Relaxed structures from a DFT study of TaCl5 adsorbed on fluorinated α-Al2O3(0001), with 15.3 bridging F per nm²

They can include metastable forms and reference structures, such as a clean host or a free molecule. Learned potentials proposed many of the starting structures, and made any amorphous part.

The free adsorbate (5 Cl and 1 Ta atoms), relaxed in r2SCAN+rVV10:
6
pbc="F F F"
Ta 0 0 0.001
Cl 2.217 0.378 -0.284
Cl -1.483 0.696 -1.566
Cl -0.736 -1.077 1.856
Cl -0.205 2.034 1.095
Cl 0.206 -2.03 -1.101

A slab (42 Al, 5 Cl, 42 F, 42 O and 1 Ta atoms), relaxed in r2SCAN+rVV10 with the first 28 atoms held:
132
Lattice="12.5758 0 0 -6.2879 10.891 0 0 0 27" pbc="T T F"
F 10.91 0.639 5
F 1.387 1.123 5.001
F 3.873 1.349 5.001
F 6.419 2.195 5.001
F 9.472 2.679 5
F -0.618 2.905 5
F 1.928 3.751 5
F 4.981 4.235 5
F 7.466 4.461 5
F -2.563 5.307 5
F 0.489 5.791 5
F 2.975 6.017 5
F 5.521 6.863 5
F -4.002 7.347 5
F -1.516 7.573 5
F 1.03 8.419 5.001
F 4.082 8.903 5
F 6.568 9.129 5
F -3.462 9.975 5
F -0.409 10.459 5
F 2.077 10.684 5
Al 5.391 1.038 5.824
Al 0.899 2.593 5.824
Al 8.984 4.149 5.824
Al 4.492 5.705 5.824
Al 0.001 7.261 5.824
Al -4.49 8.817 5.824
Al 3.594 10.373 5.824
Al 2.696 0.519 6.153
Al 10.78 2.075 6.153
Al 6.289 3.631 6.153
Al 1.797 5.186 6.153
Al -2.694 6.742 6.153
Al 5.39 8.298 6.153
Al 0.899 9.854 6.153
O 4.28 0.076 7.066
O 6.779 0.556 7.066
O 9.605 0.924 7.065
O -0.212 1.632 7.066
O 2.287 2.112 7.066
O 5.113 2.48 7.066
O 7.873 3.188 7.066
O 10.372 3.668 7.066
O 0.622 4.035 7.066
O 3.382 4.743 7.066
O 5.88 5.224 7.066
O 8.706 5.592 7.066
O -1.11 6.299 7.066
O 1.389 6.779 7.065
O 4.215 7.148 7.066
O 6.975 7.856 7.066
O -3.103 8.335 7.066
O -0.276 8.704 7.066
O 2.484 9.411 7.066
O 4.982 9.891 7.066
O -4.767 10.259 7.066
Al 0.001 0 7.881
Al 8.086 1.556 7.88
Al 3.594 3.112 7.882
Al -0.897 4.668 7.882
Al 7.187 6.224 7.882
Al 2.696 7.779 7.881
Al -1.796 9.335 7.881
Al 5.39 1.038 8.425
Al 0.899 2.593 8.425
Al 8.984 4.15 8.425
Al 4.493 5.705 8.425
Al 0.001 7.26 8.425
Al -4.49 8.816 8.426
Al 3.595 10.372 8.425
O 8.362 0.114 9.239
O 11.189 0.482 9.242
O 1.113 0.961 9.242
O 3.871 1.668 9.242
O 6.697 2.038 9.242
O 9.198 2.518 9.241
O -0.621 3.224 9.242
O 2.206 3.593 9.241
O 4.706 4.072 9.242
O 7.464 4.78 9.242
O -2.285 5.15 9.242
O 0.214 5.628 9.24
O 2.973 6.335 9.241
O 5.799 6.706 9.242
O 8.299 7.185 9.242
O -1.519 7.892 9.241
O 1.308 8.261 9.238
O 3.808 8.74 9.242
O 6.565 9.447 9.242
O -3.183 9.818 9.242
O -0.684 10.297 9.241
Al 2.696 0.519 10.162
Al 10.781 2.075 10.162
Al 6.289 3.631 10.163
Al 1.798 5.185 10.161
Al -2.693 6.742 10.164
Al 5.39 8.297 10.163
Al 0.899 9.853 10.154
Al 0.002 0 10.476
Al 8.087 1.558 10.473
Al 3.595 3.112 10.478
Al -0.897 4.668 10.478
Al 7.187 6.224 10.478
Al 2.695 7.777 10.478
Al -1.794 9.334 10.477
F 7.061 0.4 11.31
F 9.601 1.242 11.308
F -0.485 1.468 11.312
F 2.565 1.956 11.311
F 5.11 2.796 11.311
F 7.6 3.024 11.311
F -1.927 3.512 11.31
F 0.618 4.351 11.309
F 3.109 4.581 11.31
F 6.158 5.068 11.311
F 8.702 5.91 11.311
F -1.382 6.137 11.31
F 1.663 6.622 11.304
F 4.209 7.467 11.313
F 6.701 7.693 11.311
F -2.824 8.181 11.312
F -0.276 9.019 11.304
F 2.21 9.252 11.301
F 5.26 9.737 11.312
F -4.771 10.577 11.311
F -2.279 10.804 11.311
Cl 3.4 10.321 14.103
Cl -0.573 10.645 14.223
Cl 1.207 7.944 14.292
Ta 1.412 10.082 15.171
Cl 7.897 1.357 15.979
Cl 1.413 9.257 17.277

A slab (42 Al, 5 Cl, 42 F, 42 O and 1 Ta atoms), relaxed in r2SCAN+rVV10 with the first 28 atoms held:
132
Lattice="12.5758 0 0 -6.2879 10.891 0 0 0 27" pbc="T T F"
F 10.91 0.639 5
F 1.387 1.123 5.001
F 3.873 1.349 5.001
F 6.419 2.195 5.001
F 9.472 2.679 5
F -0.618 2.905 5
F 1.928 3.751 5
F 4.981 4.235 5
F 7.466 4.461 5
F -2.563 5.307 5
F 0.489 5.791 5
F 2.975 6.017 5
F 5.521 6.863 5
F -4.002 7.347 5
F -1.516 7.573 5
F 1.03 8.419 5.001
F 4.082 8.903 5
F 6.568 9.129 5
F -3.462 9.975 5
F -0.409 10.459 5
F 2.077 10.684 5
Al 5.391 1.038 5.824
Al 0.899 2.593 5.824
Al 8.984 4.149 5.824
Al 4.492 5.705 5.824
Al 0.001 7.261 5.824
Al -4.49 8.817 5.824
Al 3.594 10.373 5.824
Al 2.696 0.519 6.153
Al 10.78 2.075 6.152
Al 6.289 3.631 6.153
Al 1.797 5.186 6.152
Al -2.694 6.742 6.152
Al 5.391 8.298 6.152
Al 0.899 9.854 6.153
O 4.281 0.076 7.066
O 6.779 0.556 7.066
O 9.605 0.924 7.065
O -0.212 1.632 7.066
O 2.287 2.112 7.066
O 5.114 2.48 7.066
O 7.873 3.188 7.065
O 10.372 3.668 7.065
O 0.622 4.036 7.066
O 3.382 4.744 7.066
O 5.88 5.224 7.066
O 8.706 5.592 7.066
O -1.11 6.3 7.066
O 1.389 6.779 7.066
O 4.215 7.147 7.066
O 6.975 7.855 7.065
O -3.102 8.335 7.065
O -0.276 8.703 7.066
O 2.483 9.412 7.066
O 4.982 9.891 7.066
O -4.767 10.259 7.066
Al 0.001 0 7.881
Al 8.086 1.556 7.88
Al 3.594 3.112 7.882
Al -0.897 4.668 7.88
Al 7.187 6.224 7.881
Al 2.696 7.779 7.881
Al -1.796 9.335 7.881
Al 5.391 1.037 8.426
Al 0.9 2.593 8.425
Al 8.983 4.151 8.425
Al 4.492 5.705 8.426
Al 0.001 7.261 8.426
Al -4.49 8.817 8.426
Al 3.594 10.372 8.425
O 8.363 0.113 9.243
O 11.189 0.482 9.24
O 1.112 0.961 9.242
O 3.871 1.669 9.242
O 6.697 2.038 9.242
O 9.197 2.518 9.239
O -0.62 3.224 9.241
O 2.206 3.594 9.242
O 4.705 4.073 9.243
O 7.463 4.78 9.242
O -2.285 5.15 9.242
O 0.214 5.628 9.242
O 2.972 6.335 9.242
O 5.799 6.706 9.242
O 8.299 7.185 9.242
O -1.518 7.892 9.243
O 1.308 8.262 9.243
O 3.807 8.74 9.242
O 6.565 9.447 9.24
O -3.182 9.817 9.24
O -0.682 10.297 9.242
Al 2.697 0.518 10.162
Al 10.781 2.075 10.154
Al 6.288 3.631 10.164
Al 1.798 5.186 10.163
Al -2.694 6.743 10.164
Al 5.391 8.297 10.163
Al 0.9 9.854 10.163
Al 8.084 1.557 10.475
Al 3.593 3.111 10.478
Al -0.898 4.668 10.476
Al 7.187 6.224 10.477
Al 2.696 7.778 10.476
Al -1.795 9.336 10.477
Al -6.284 10.888 10.477
F 7.061 0.401 11.313
F 9.602 1.248 11.306
F -0.488 1.465 11.31
F 2.563 1.956 11.311
F 5.109 2.798 11.311
F 7.6 3.025 11.311
F -1.928 3.511 11.306
F 0.616 4.354 11.311
F 3.107 4.579 11.312
F 6.158 5.069 11.311
F 8.702 5.91 11.311
F -1.383 6.135 11.312
F 1.667 6.624 11.311
F 4.21 7.466 11.312
F 6.701 7.693 11.311
F -2.824 8.181 11.311
F -0.28 9.022 11.312
F 2.211 9.247 11.312
F 5.257 9.735 11.307
F -4.766 10.57 11.3
F -2.279 10.805 11.309
Cl 3.538 10.621 14.078
Cl -0.319 2.92 14.215
Cl -5.825 10.677 14.35
Ta 11.292 1.09 15.153
Cl 9.519 2.41 15.853
Cl 11.835 0.588 17.288

A slab (42 Al, 5 Cl, 42 F, 42 O and 1 Ta atoms), relaxed in r2SCAN+rVV10 with the first 28 atoms held:
132
Lattice="12.5758 0 0 -6.2879 10.891 0 0 0 27" pbc="T T F"
F 10.91 0.639 5
F 1.387 1.123 5.001
F 3.873 1.349 5.001
F 6.419 2.195 5.001
F 9.472 2.679 5
F -0.618 2.905 5
F 1.928 3.751 5
F 4.981 4.235 5
F 7.466 4.461 5
F -2.563 5.307 5
F 0.489 5.791 5
F 2.975 6.017 5
F 5.521 6.863 5
F -4.002 7.347 5
F -1.516 7.573 5
F 1.03 8.419 5.001
F 4.082 8.903 5
F 6.568 9.129 5
F -3.462 9.975 5
F -0.409 10.459 5
F 2.077 10.684 5
Al 5.391 1.038 5.824
Al 0.899 2.593 5.824
Al 8.984 4.149 5.824
Al 4.492 5.705 5.824
Al 0.001 7.261 5.824
Al -4.49 8.817 5.824
Al 3.594 10.373 5.824
Al 2.696 0.519 6.153
Al 10.78 2.074 6.152
Al 6.289 3.631 6.153
Al 1.797 5.186 6.152
Al -2.694 6.742 6.152
Al 5.391 8.298 6.152
Al 0.899 9.854 6.153
O 4.28 0.076 7.066
O 6.778 0.556 7.066
O 9.605 0.924 7.066
O -0.212 1.632 7.066
O 2.287 2.112 7.066
O 5.114 2.48 7.066
O 7.873 3.188 7.066
O 10.371 3.668 7.065
O 0.622 4.036 7.066
O 3.382 4.744 7.066
O 5.88 5.224 7.066
O 8.707 5.592 7.065
O -1.11 6.3 7.065
O 1.389 6.78 7.066
O 4.215 7.147 7.065
O 6.975 7.856 7.065
O -3.103 8.336 7.066
O -0.276 8.704 7.066
O 2.483 9.412 7.066
O 4.982 9.892 7.066
O -4.768 10.259 7.066
Al 0.001 0 7.882
Al 8.085 1.556 7.882
Al 3.594 3.112 7.881
Al -0.898 4.668 7.88
Al 7.187 6.224 7.881
Al 2.696 7.78 7.88
Al -1.796 9.336 7.882
Al 5.391 1.037 8.426
Al 0.898 2.592 8.425
Al 8.984 4.149 8.426
Al 4.494 5.705 8.425
Al 0 7.263 8.425
Al -4.49 8.817 8.426
Al 3.594 10.373 8.426
O 8.361 0.114 9.241
O 11.189 0.483 9.242
O 1.113 0.961 9.242
O 3.871 1.668 9.242
O 6.697 2.039 9.242
O 9.198 2.517 9.242
O -0.621 3.225 9.242
O 2.207 3.593 9.238
O 4.705 4.073 9.242
O 7.464 4.78 9.241
O -2.285 5.15 9.24
O 0.215 5.63 9.24
O 2.972 6.337 9.24
O 5.8 6.706 9.241
O 8.299 7.185 9.241
O -1.519 7.893 9.241
O 1.307 8.26 9.244
O 3.808 8.741 9.241
O 6.565 9.448 9.242
O -3.184 9.818 9.242
O -0.684 10.296 9.242
Al 1.797 5.185 10.148
Al 2.696 0.518 10.163
Al 10.781 2.075 10.164
Al 6.289 3.631 10.163
Al -2.694 6.743 10.161
Al 5.392 8.298 10.163
Al 0.899 9.855 10.164
Al 0.001 0 10.478
Al 8.085 1.556 10.477
Al 3.595 3.11 10.477
Al -0.897 4.668 10.477
Al 7.188 6.224 10.476
Al 2.698 7.784 10.476
Al -1.795 9.335 10.478
F 7.056 0.402 11.311
F 9.6 1.243 11.311
F -0.484 1.469 11.311
F 2.563 1.957 11.308
F 5.108 2.801 11.313
F 7.6 3.025 11.311
F -1.925 3.514 11.312
F 0.623 4.354 11.303
F 3.106 4.585 11.302
F 6.16 5.069 11.309
F 8.703 5.91 11.31
F -1.383 6.139 11.305
F 1.678 6.619 11.319
F 4.212 7.464 11.307
F 6.702 7.692 11.311
F -2.825 8.18 11.31
F -0.28 9.021 11.312
F 2.213 9.254 11.305
F 5.26 9.736 11.311
F -4.772 10.577 11.311
F -2.281 10.804 11.311
Cl 4.463 5.543 14.069
Cl 0.084 5.99 14.188
Cl 2.048 3.504 14.335
Cl 2.511 8.02 14.358
Ta 2.292 5.757 14.785
Cl 2.351 5.742 17.015

A slab (42 Al, 5 Cl, 42 F, 42 O and 1 Ta atoms), relaxed in r2SCAN+rVV10 with the first 28 atoms held:
132
Lattice="12.5758 0 0 -6.2879 10.891 0 0 0 27" pbc="T T F"
F 10.91 0.639 5
F 1.387 1.123 5.001
F 3.873 1.349 5.001
F 6.419 2.195 5.001
F 9.472 2.679 5
F -0.618 2.905 5
F 1.928 3.751 5
F 4.981 4.235 5
F 7.466 4.461 5
F -2.563 5.307 5
F 0.489 5.791 5
F 2.975 6.017 5
F 5.521 6.863 5
F -4.002 7.347 5
F -1.516 7.573 5
F 1.03 8.419 5.001
F 4.082 8.903 5
F 6.568 9.129 5
F -3.462 9.975 5
F -0.409 10.459 5
F 2.077 10.684 5
Al 5.391 1.038 5.824
Al 0.899 2.593 5.824
Al 8.984 4.149 5.824
Al 4.492 5.705 5.824
Al 0.001 7.261 5.824
Al -4.49 8.817 5.824
Al 3.594 10.373 5.824
Al 2.696 0.519 6.153
Al 10.78 2.074 6.152
Al 6.289 3.631 6.153
Al 1.797 5.186 6.152
Al -2.694 6.742 6.152
Al 5.39 8.298 6.152
Al 0.899 9.854 6.153
O 4.28 0.076 7.067
O 6.778 0.556 7.066
O 9.604 0.924 7.066
O -0.212 1.632 7.066
O 2.287 2.112 7.066
O 5.113 2.48 7.066
O 7.873 3.188 7.066
O 10.371 3.668 7.066
O 0.622 4.036 7.066
O 3.381 4.744 7.066
O 5.88 5.224 7.066
O 8.707 5.592 7.066
O -1.11 6.3 7.066
O 1.388 6.779 7.066
O 4.215 7.147 7.066
O 6.975 7.855 7.066
O -3.102 8.335 7.066
O -0.276 8.703 7.066
O 2.483 9.412 7.066
O 4.982 9.891 7.066
O -4.767 10.259 7.066
Al 0.001 -0.001 7.882
Al 8.085 1.556 7.881
Al 3.594 3.112 7.881
Al -0.897 4.668 7.88
Al 7.187 6.224 7.881
Al 2.696 7.779 7.882
Al -1.796 9.335 7.882
Al 5.39 1.037 8.426
Al 0.899 2.592 8.426
Al 8.983 4.15 8.425
Al 4.492 5.705 8.425
Al 0.001 7.261 8.427
Al -4.49 8.817 8.426
Al 3.593 10.372 8.425
O 8.361 0.113 9.242
O 11.189 0.481 9.24
O 1.113 0.961 9.242
O 3.87 1.668 9.243
O 6.697 2.038 9.242
O 9.197 2.517 9.24
O -0.622 3.225 9.241
O 2.205 3.594 9.242
O 4.705 4.073 9.242
O 7.463 4.781 9.241
O -2.286 5.15 9.243
O 0.214 5.629 9.242
O 2.972 6.336 9.242
O 5.799 6.705 9.242
O 8.299 7.184 9.243
O -1.519 7.892 9.243
O 1.307 8.262 9.243
O 3.807 8.74 9.242
O 6.565 9.447 9.242
O -3.184 9.817 9.243
O -0.684 10.296 9.244
Al 2.694 0.518 10.165
Al 10.78 2.074 10.157
Al 6.288 3.631 10.161
Al 1.798 5.187 10.162
Al -2.694 6.742 10.165
Al 5.39 8.297 10.163
Al 0.899 9.854 10.165
Al 0 -0.001 10.479
Al 8.086 1.556 10.476
Al 3.594 3.111 10.477
Al -0.899 4.668 10.476
Al 7.187 6.224 10.477
Al 2.696 7.78 10.478
Al -1.796 9.335 10.478
F 7.058 0.403 11.314
F 9.603 1.241 11.305
F -0.484 1.473 11.303
F 2.564 1.958 11.313
F 5.109 2.799 11.311
F 7.601 3.028 11.305
F -1.93 3.512 11.311
F 0.617 4.353 11.309
F 3.107 4.579 11.312
F 6.158 5.068 11.31
F 8.701 5.909 11.312
F -1.384 6.134 11.313
F 1.667 6.624 11.311
F 4.21 7.465 11.311
F 6.701 7.692 11.311
F -2.824 8.18 11.312
F -0.281 9.023 11.313
F 2.21 9.248 11.312
F 5.257 9.734 11.306
F -4.774 10.579 11.313
F -2.283 10.804 11.312
Cl -0.189 3.055 14.181
Cl 10.948 0.151 14.256
Cl 8.489 2.261 14.29
Ta 10.557 2.22 15.23
Cl -2.426 4.306 16.156
Cl 10.809 1.325 17.292
